Relaxed structures: Fm-3m Ir(111) on Pn-3m SiC2N4(111)

12 cells of Ir(111) on 1 of SiC2N4(111), with [11-2] along [10-1]; the film is strained by +0.0% and +0.0% in the plane and +0.1% along its normal. The learned potential PET-MAD placed the film on the substrate, for up to three pairs of terminations. DFT then relaxed up to 6 Å on each side of the interface, with the rest of the substrate held and the rest of the film rigid, and the same atoms of each slab alone.

The slab of Pn-3m SiC2N4(111) alone (20 C, 40 N and 10 Si atoms), relaxed in r2SCAN+rVV10:
70
Lattice="9.3895 0 0 -4.6948 8.1316 0 0 0 30.24" pbc="T T F"
N 8.793 0.703 6.982
C 9.077 0.356 8.077
N -1.151 3.871 8.217
N 6.001 3.001 8.298
C 7.084 3.463 8.281
N 1.425 5.08 8.433
N 3.278 3.529 8.5
C 2.34 4.25 8.479
Si -0.212 5.194 8.453
N -0.926 6.671 8.455
N 4.189 0.91 8.611
C -0.659 7.87 8.555
Si 4.546 2.525 9.05
N -4.589 8.114 9.216
N 4.724 2.707 10.667
Si 0.005 -0.001 10.85
N -0.004 1.574 11.487
N -3.327 7.349 11.492
N 3.327 7.348 11.482
C 0 2.711 11.864
C 4.695 2.711 11.864
C -2.347 6.776 11.864
C 2.347 6.776 11.864
N 0 3.844 12.265
N -1.366 6.21 12.265
N 1.366 6.21 12.265
Si 0 5.421 12.823
N 4.695 2.711 13.066
N 0 5.421 14.496
Si 4.695 2.711 14.739
N 3.329 1.922 15.297
N 6.061 1.922 15.297
N 4.695 4.288 15.297
C 2.347 1.355 15.697
C 7.042 1.355 15.697
C 0 5.421 15.697
C 4.695 5.421 15.697
N 1.366 0.789 16.098
N 8.024 0.789 16.098
N 4.695 6.554 16.098
Si 0 0 16.656
N 0 5.421 16.899
N 0 0 18.329
Si 0 5.421 18.572
N -1.366 4.632 19.13
N 1.366 4.632 19.13
N 0 6.998 19.13
C 0 0 19.531
C 4.695 0 19.531
C -2.347 4.066 19.531
C 2.347 4.066 19.531
N 4.648 1.172 19.775
N 6.028 3.525 19.87
N 3.304 3.533 20.025
Si 4.699 2.69 20.543
N 9.335 0.018 20.735
N 4.8 2.51 22.193
Si 0.325 0.012 22.341
N -0.561 6.675 22.523
C -1.686 7.147 22.526
C 5.694 1.661 22.576
N -2.752 7.66 22.553
Si 0.484 5.458 22.713
N -0.11 3.945 22.819
N 6.504 0.873 22.929
C 0.091 2.739 22.894
N 2.071 5.696 22.931
N 0.24 1.568 23.012
C 3.041 6.431 23.026
N 4.08 7 23.17

The strained slab of Fm-3m Ir(111) alone (72 Ir atoms), relaxed in r2SCAN+rVV10:
72
Lattice="9.3895 0 0 -4.6948 8.1316 0 0 0 24" pbc="T T F"
Ir -0.355 1.061 6.522
Ir 4.34 1.061 6.522
Ir 1.992 2.417 6.522
Ir 6.687 2.417 6.522
Ir -0.355 3.772 6.522
Ir 4.34 3.772 6.522
Ir -2.703 5.127 6.522
Ir 1.992 5.127 6.522
Ir -0.355 6.482 6.522
Ir 4.34 6.482 6.522
Ir -2.703 7.838 6.522
Ir 1.992 7.838 6.522
Ir 1.213 1.067 8.689
Ir 5.907 1.067 8.689
Ir -1.135 2.422 8.689
Ir 3.56 2.422 8.689
Ir 1.213 3.778 8.689
Ir 5.907 3.778 8.689
Ir -1.135 5.133 8.689
Ir 3.56 5.133 8.689
Ir -3.482 6.488 8.689
Ir 1.213 6.488 8.689
Ir -1.135 7.843 8.689
Ir 3.56 7.843 8.689
Ir 2.781 1.074 10.889
Ir 7.476 1.074 10.889
Ir 0.434 2.429 10.889
Ir 5.129 2.429 10.889
Ir -1.913 3.785 10.889
Ir 2.781 3.785 10.889
Ir 0.434 5.14 10.889
Ir 5.129 5.14 10.889
Ir -1.914 6.495 10.889
Ir 2.781 6.495 10.889
Ir -4.261 7.851 10.889
Ir 0.434 7.851 10.889
Ir -0.355 1.066 13.119
Ir 4.339 1.066 13.119
Ir 1.992 2.421 13.119
Ir 6.687 2.421 13.119
Ir -0.355 3.776 13.119
Ir 4.339 3.776 13.119
Ir -2.703 5.131 13.119
Ir 1.992 5.131 13.119
Ir -0.355 6.487 13.119
Ir 4.339 6.487 13.119
Ir -2.703 7.842 13.119
Ir 1.992 7.842 13.119
Ir 1.212 1.065 15.319
Ir 5.906 1.065 15.319
Ir -1.136 2.42 15.319
Ir 3.559 2.42 15.319
Ir 1.212 3.775 15.319
Ir 5.906 3.775 15.319
Ir -1.136 5.13 15.319
Ir 3.559 5.13 15.319
Ir -3.483 6.486 15.319
Ir 1.212 6.486 15.319
Ir -1.136 7.841 15.319
Ir 3.559 7.841 15.319
Ir 2.774 1.062 17.481
Ir 7.469 1.062 17.481
Ir 0.427 2.417 17.481
Ir 5.122 2.417 17.481
Ir -1.921 3.772 17.481
Ir 2.774 3.772 17.481
Ir 0.427 5.128 17.481
Ir 5.122 5.128 17.481
Ir -1.921 6.483 17.481
Ir 2.774 6.483 17.481
Ir -4.268 7.838 17.481
Ir 0.427 7.838 17.481
